Relaxed surfaces of Cu2ZnSiS4 (Pc)

Miller indices refer to the conventional cell with roughly a = 6.1 Å, b = 6.4 Å, c = 9.6 Å, beta = 129.7°. A slab's termination, or an adsorbate's site, needn't be the most stable one. Unless it was free, the lattice is the bulk crystal's, which may come from another functional.

A (100) slab (12 Cu, 24 S, 6 Si and 6 Zn atoms), relaxed in r2SCAN+rVV10 with the first 16 atoms held:
48
Lattice="6.3423 0 0 0 9.5376 0 0 0 27.5693" pbc="T T F"
Cu 5.362 0.872 11.76
Cu 0.98 5.641 11.76
S 1.109 0.296 12.492
S 5.233 5.064 12.492
Cu 2.086 2.308 12.909
Cu 4.256 7.077 12.909
S 4.248 1.869 13.522
S 2.095 6.638 13.522
Si 5.244 3.671 14.12
Si 1.098 8.44 14.12
S 0.907 3.17 14.673
S 5.435 7.938 14.673
Zn 4.278 0.319 15.261
Zn 2.064 5.087 15.261
S 4.272 4.573 15.81
S 2.071 9.341 15.81
S 1.332 3.816 7.493
S 5.01 8.585 7.493
Cu 0.482 0.073 7.956
Cu 5.86 4.842 7.956
Cu 4.479 0.935 8.587
Cu 1.863 5.703 8.587
S 2.211 0.943 8.868
S 4.131 5.712 8.868
Si 1.185 2.782 9.361
Si 5.157 7.551 9.361
S 5.502 2.296 9.957
S 0.841 7.065 9.957
Zn 4.281 4.165 10.652
Zn 2.062 8.934 10.652
S 2.06 3.677 11.094
S 4.283 8.446 11.094
Cu 0.948 1.73 16.443
Cu 5.395 6.498 16.443
S 5.21 1.181 17.169
S 1.132 5.95 17.169
Cu 4.339 3.242 17.71
Cu 2.003 8.011 17.71
S 2.113 2.791 18.089
S 4.23 7.56 18.089
Si 1.131 4.572 18.879
Si 5.211 9.341 18.879
Zn 2.255 0.984 19.491
S 5.519 4.019 19.492
Zn 4.087 5.753 19.491
S 0.823 8.788 19.492
S 4.205 0.581 20.511
S 2.137 5.35 20.511

A (10-2) slab (12 Cu, 24 S, 6 Si and 6 Zn atoms), relaxed in r2SCAN+rVV10 with the first 16 atoms held:
48
Lattice="6.3423 0 0 0 9.5427 0 0 0 27.5008" pbc="T T F"
S 5.233 4.493 11.757
S 1.109 9.264 11.757
Zn 4.278 2.447 12.244
Zn 2.064 7.219 12.244
S 2.071 2.892 12.851
S 4.272 7.663 12.851
Si 1.098 1.065 13.426
Si 5.244 5.837 13.426
S 5.435 1.516 14.021
S 0.907 6.288 14.021
Cu 2.086 4.396 14.543
Cu 4.256 9.167 14.543
S 2.095 0.145 15.088
S 4.248 4.917 15.088
Cu 5.362 3.001 15.743
Cu 0.98 7.772 15.743
S 5.187 0.691 7.014
S 1.155 5.462 7.014
Zn 2.092 3.72 8.042
Zn 4.25 8.491 8.042
S 4.345 3.81 8.108
S 1.997 8.582 8.108
Si 5.204 1.952 8.655
Si 1.139 6.724 8.655
S 0.881 2.348 9.371
S 5.461 7.119 9.371
Cu 2.105 0.466 9.838
Cu 4.237 5.237 9.838
S 4.251 1.049 10.415
S 2.091 5.82 10.415
Cu 0.98 3.897 11.017
Cu 5.363 8.668 11.017
S 1.118 3.635 16.503
S 5.224 8.407 16.503
Zn 2.054 1.549 16.894
Zn 4.288 6.32 16.894
S 4.291 2.007 17.505
S 2.051 6.778 17.505
Si 5.196 0.186 18.198
Si 1.146 4.958 18.198
S 0.935 0.523 18.758
S 5.407 5.295 18.758
Cu 3.894 3.6 18.966
Cu 2.448 8.371 18.966
Cu 1.383 2.425 19.603
Cu 4.959 7.196 19.603
S 2.099 4.388 20.024
S 4.244 9.159 20.024

A (010) slab (12 Cu, 24 S, 6 Si and 6 Zn atoms), relaxed in r2SCAN+rVV10 with the first 16 atoms held:
48
Lattice="6.0934 0 0 -0.004 7.3406 0 0 0 31.0137" pbc="T T F"
S 3.758 1.791 13.412
Zn 6.087 1.874 13.443
Cu 6.051 5.515 13.421
S 3.789 5.59 13.436
Si 3.068 0.022 14.409
S 0.922 7.33 14.398
Cu 3.039 3.684 14.527
S 0.765 3.726 14.599
S 3.814 0.055 16.414
Cu 6.087 0.014 16.487
Si 0.019 3.693 16.605
S 3.97 3.66 16.616
Cu 3.006 1.845 17.593
S 0.744 1.92 17.577
S 0.709 5.462 17.601
Zn 3.038 5.544 17.571
S 3.699 5.576 6.944
S 3.727 1.777 6.985
Zn 5.832 1.822 7.713
Cu 5.763 5.507 7.654
S 0.946 7.292 7.919
Si 3.116 7.312 7.972
Cu 3.106 3.701 8.146
S 0.813 3.717 8.313
Cu 6.085 0.021 10.017
S 3.802 0.068 10.033
Si 0.031 3.717 10.316
S 3.983 3.663 10.288
Cu 3.011 1.839 11.242
S 0.745 1.912 11.233
Zn 3.062 5.569 11.214
S 0.721 5.506 11.264
S 3.769 1.836 19.75
Zn 0.018 1.899 19.8
Cu 6.056 5.509 19.771
S 3.789 5.582 19.781
Si 3.08 0.047 20.698
S 0.934 7.333 20.725
S 0.753 3.738 20.981
Cu 3.036 3.692 20.997
S 3.862 0.047 22.701
Cu 0.061 0.031 22.868
Si 0.072 3.642 23.041
S 3.995 3.622 23.094
Zn 2.783 5.492 23.301
Cu 2.718 1.837 23.36
S 0.678 5.448 24.029
S 0.654 1.906 24.07
